Relaxed surfaces of Cu3AsSe4 (I-42m)

Miller indices refer to the conventional cell with roughly a = 5.6 Å, c = 11.1 Å. A slab's termination, or an adsorbate's site, needn't be the most stable one. Unless it was free, the lattice is the bulk crystal's, which may come from another functional.

A (102) slab with OH added as an adsorbate (As4Cu12HOSe16), relaxed in RPBE with the first 16 atoms held:
34
Lattice="5.7061 0 0 0 16.07 0 0 0 20.2671" pbc="T T F"
Se 4.293 2.116 5.774
As 0.201 3.946 5.767
Se 4.362 5.84 5.817
Se 4.45 14.121 5.843
Se 4.215 9.937 5.922
Cu 5.42 0.116 6.367
Cu 5.361 7.889 6.411
Cu 5.27 12.034 6.417
Cu 2.961 2.041 7.829
Cu 2.914 5.859 7.762
Cu 3.051 14.009 7.77
Se 1.605 16.029 7.802
Se 1.428 3.954 7.949
Se 1.497 7.848 7.904
As 2.884 9.97 7.937
Se 1.441 12.128 7.858
Se 4.386 2.039 9.848
Se 4.371 5.925 9.795
As 0.035 15.994 9.835
Se 4.28 13.863 9.914
Cu 0.15 7.923 9.975
Se 4.447 9.981 9.952
Cu 0.197 11.995 9.997
Cu 0.147 3.994 10.072
Cu 2.556 1.951 11.341
Cu 2.556 9.853 11.391
Cu 2.412 13.95 11.363
As 2.876 5.917 11.764
Se 1.332 16.035 11.873
Se 1.538 11.885 11.962
Se 1.523 3.936 12.082
Se 1.442 7.89 12.069
H 4.741 6.387 13.065
O 3.936 5.854 13.226

A (102) slab with OH added as an adsorbate (As4Cu12HOSe16), relaxed in RPBE with the first 16 atoms held:
34
Lattice="5.7061 0 0 0 16.07 0 0 0 20.2671" pbc="T T F"
Se 4.293 2.116 5.774
As 0.201 3.946 5.767
Se 4.362 5.84 5.817
Se 4.45 14.121 5.843
Se 4.215 9.937 5.922
Cu 5.42 0.116 6.367
Cu 5.361 7.889 6.411
Cu 5.27 12.034 6.417
Cu 2.961 2.041 7.829
Cu 2.914 5.859 7.762
Cu 3.051 14.009 7.77
Se 1.605 16.029 7.802
Se 1.428 3.954 7.949
Se 1.497 7.848 7.904
As 2.884 9.97 7.937
Se 1.441 12.128 7.858
Se 4.265 5.975 9.829
Se 4.328 2.062 9.873
Cu 0.203 11.965 9.95
Se 4.335 13.883 9.896
As 0.03 16.032 9.856
Cu 0.039 4.064 10.001
Cu 0.124 7.87 9.955
Se 4.428 9.965 9.966
Cu 2.495 14.095 11.341
Cu 2.498 1.998 11.378
Cu 2.577 9.702 11.408
Se 1.49 4.061 11.945
Se 1.673 11.899 11.872
Se 1.279 16.062 11.925
As 3.021 5.963 12.011
Se 1.382 7.783 12.052
H 5.371 12.111 13.048
O 0.569 11.987 13.391

A (102) slab with F added as an adsorbate (As4Cu12FSe16), relaxed in RPBE with the first 16 atoms held:
33
Lattice="5.7061 0 0 0 16.07 0 0 0 20.2671" pbc="T T F"
Se 4.293 2.116 5.774
As 0.201 3.946 5.767
Se 4.362 5.84 5.817
Se 4.45 14.121 5.843
Se 4.215 9.937 5.922
Cu 5.42 0.116 6.367
Cu 5.361 7.889 6.411
Cu 5.27 12.034 6.417
Cu 2.961 2.041 7.829
Cu 2.914 5.859 7.762
Cu 3.051 14.009 7.77
Se 1.605 16.029 7.802
Se 1.428 3.954 7.949
Se 1.497 7.848 7.904
As 2.884 9.97 7.937
Se 1.441 12.128 7.858
Se 4.369 5.929 9.797
As 0.034 15.995 9.836
Se 4.377 2.036 9.85
Se 4.455 9.985 9.947
Se 4.284 13.863 9.913
Cu 0.152 7.923 9.98
Cu 0.203 11.997 9.998
Cu 0.134 3.993 10.065
Cu 2.542 1.957 11.34
Cu 2.575 9.833 11.394
Cu 2.416 13.954 11.362
As 2.809 5.954 11.713
Se 1.564 11.877 11.948
Se 1.329 16.034 11.875
Se 1.512 3.943 12.069
Se 1.42 7.91 12.089
F 3.905 5.969 13.121

A (102) slab with F added as an adsorbate (As4Cu12FSe16), relaxed in RPBE with the first 16 atoms held:
33
Lattice="5.7061 0 0 0 16.07 0 0 0 20.2671" pbc="T T F"
Se 4.293 2.116 5.774
As 0.201 3.946 5.767
Se 4.362 5.84 5.817
Se 4.45 14.121 5.843
Se 4.215 9.937 5.922
Cu 5.42 0.116 6.367
Cu 5.361 7.889 6.411
Cu 5.27 12.034 6.417
Cu 2.961 2.041 7.829
Cu 2.914 5.859 7.762
Cu 3.051 14.009 7.77
Se 1.605 16.029 7.802
Se 1.428 3.954 7.949
Se 1.497 7.848 7.904
As 2.884 9.97 7.937
Se 1.441 12.128 7.858
Se 4.266 5.976 9.828
Se 4.33 2.059 9.875
Se 4.335 13.88 9.891
As 0.035 16.027 9.86
Cu 0.038 4.066 10
Cu 0.122 7.875 9.954
Se 4.424 9.975 9.968
Cu 0.213 11.967 9.953
Cu 2.5 1.993 11.38
Cu 2.584 9.709 11.418
Cu 2.506 14.07 11.358
Se 1.693 11.886 11.84
Se 1.492 4.057 11.941
Se 1.292 16.05 11.922
As 3.017 5.962 12.01
Se 1.381 7.781 12.052
F 0.508 11.972 13.263
